Relaxed surfaces of Te3Bi4Pt (R3m)

Miller indices refer to the conventional cell with roughly a = 4.5 Å, c = 41.9 Å. A slab's termination, or an adsorbate's site, needn't be the most stable one. Unless it was free, the lattice is the bulk crystal's, which may come from another functional.

A (0001) slab (4 Bi, 1 Pt and 3 Te atoms), relaxed in r2SCAN+rVV10 with the first 3 atoms held:
8
Lattice="4.53 0 0 -2.265 3.9231 0 0 0 26.0915" pbc="T T F"
Te 2.265 1.308 10.869
Bi 0 0 12.821
Te 0 2.615 14.638
Te 0 0 7.247
Bi 0 2.615 8.873
Pt 0 0 15.825
Bi 2.265 1.308 17.127
Bi 0 0 18.803

A (10-17) slab (16 Bi, 4 Pt and 12 Te atoms), relaxed in r2SCAN+rVV10 with the first 9 atoms held:
32
Lattice="4.53 0 0 -2.265 16.7177 0 0 0 27.867" pbc="T T F"
Pt 0 6.977 12.343
Bi 0 9.535 13.795
Te 0 14.379 13.751
Te 2.265 2.138 13.947
Bi 2.265 11.691 13.947
Bi 2.265 16.519 13.914
Bi 0 4.488 13.972
Te 2.265 6.725 14.072
Pt 2.265 9.125 15.626
Bi 2.273 6.258 7.338
Bi 0.007 4.042 7.489
Pt 2.267 4.293 9.293
Bi 2.265 7.214 10.444
Bi -0.003 9.361 10.597
Te 2.265 16.564 10.561
Bi 2.264 1.938 10.753
Te 2.262 12.091 10.804
Bi -0.002 14.136 10.831
Te 0.001 4.426 10.893
Te 2.265 16.36 16.986
Bi 2.248 1.751 17.248
Te -0.001 8.676 17.197
Bi 2.159 11.583 17.193
Te 0.002 4.144 17.32
Bi 2.257 6.491 17.544
Bi -0.199 13.559 18.172
Pt 0.04 10.659 18.886
Te 2.268 1.832 20.226
Bi 0.01 3.982 20.332
Bi 2.278 9.903 20.321
Te 2.271 6.297 20.46
Te -0.602 12.339 20.87

A (10-14) slab (12 Bi, 3 Pt and 9 Te atoms), relaxed in r2SCAN+rVV10 with the first 8 atoms held:
24
Lattice="4.53 0 0 0 14.9348 0 0 0 25.1355" pbc="T T F"
Bi 2.265 7.238 10.905
Bi 0 9.308 11.527
Te 2.265 11.974 11.926
Pt 0 6.436 12.6
Bi 0 14.025 12.555
Te 2.265 1.363 13.101
Bi 0 3.65 13.642
Te 2.265 5.81 14.231
Bi 0 4.729 7.273
Bi 2.265 6.951 7.754
Te 0 10.473 8.632
Te 0 0.059 8.901
Pt 2.265 4.459 9.035
Bi 2.265 12.461 9.025
Bi 2.265 1.839 9.824
Te 0 4.416 10.649
Bi 0 8.73 14.671
Te 0 13.396 15.407
Bi 2.265 10.454 15.862
Bi 2.265 0.653 16.036
Pt 2.265 7.641 16.191
Te 0 2.77 16.703
Bi 2.265 5.177 17.5
Te 0 7.236 17.942

A (1 0 -1 10) slab (16 Bi, 4 Pt and 12 Te atoms), relaxed in r2SCAN+rVV10 with the first 14 atoms held:
32
Lattice="4.53 0 0 0 19.1493 0 0 0 28.1348" pbc="T T F"
Te 2.265 0.387 11.733
Bi 0 17.228 12.101
Pt 2.265 7.559 12.189
Te 2.265 15.093 12.307
Bi 0 12.477 12.962
Bi 2.265 10.327 13.182
Te 0 7.606 13.935
Bi 2.265 5.386 14.221
Te 0 3.066 14.599
Bi 2.265 0.758 14.967
Pt 0 10.238 15.055
Te 0 17.772 15.173
Bi 2.265 15.156 15.828
Bi 0 13.006 16.047
Bi 0 6.056 7.315
Bi 2.265 3.901 7.867
Pt 0 4.473 9.589
Bi 2.265 9.626 10.113
Bi 0 7.516 10.23
Te 2.265 4.886 11.167
Bi 0 2.461 11.485
Te 2.265 9.944 16.731
Bi 0 7.802 17.305
Te 2.265 5.511 17.574
Te 2.265 1.03 18.024
Bi 0 3.086 17.956
Pt 2.265 13.521 18.054
Bi 2.265 11.163 19.492
Te 0 13.394 19.483
Te 0 8.2 20.225
Bi 2.265 5.903 20.541
Te 0 3.769 20.847
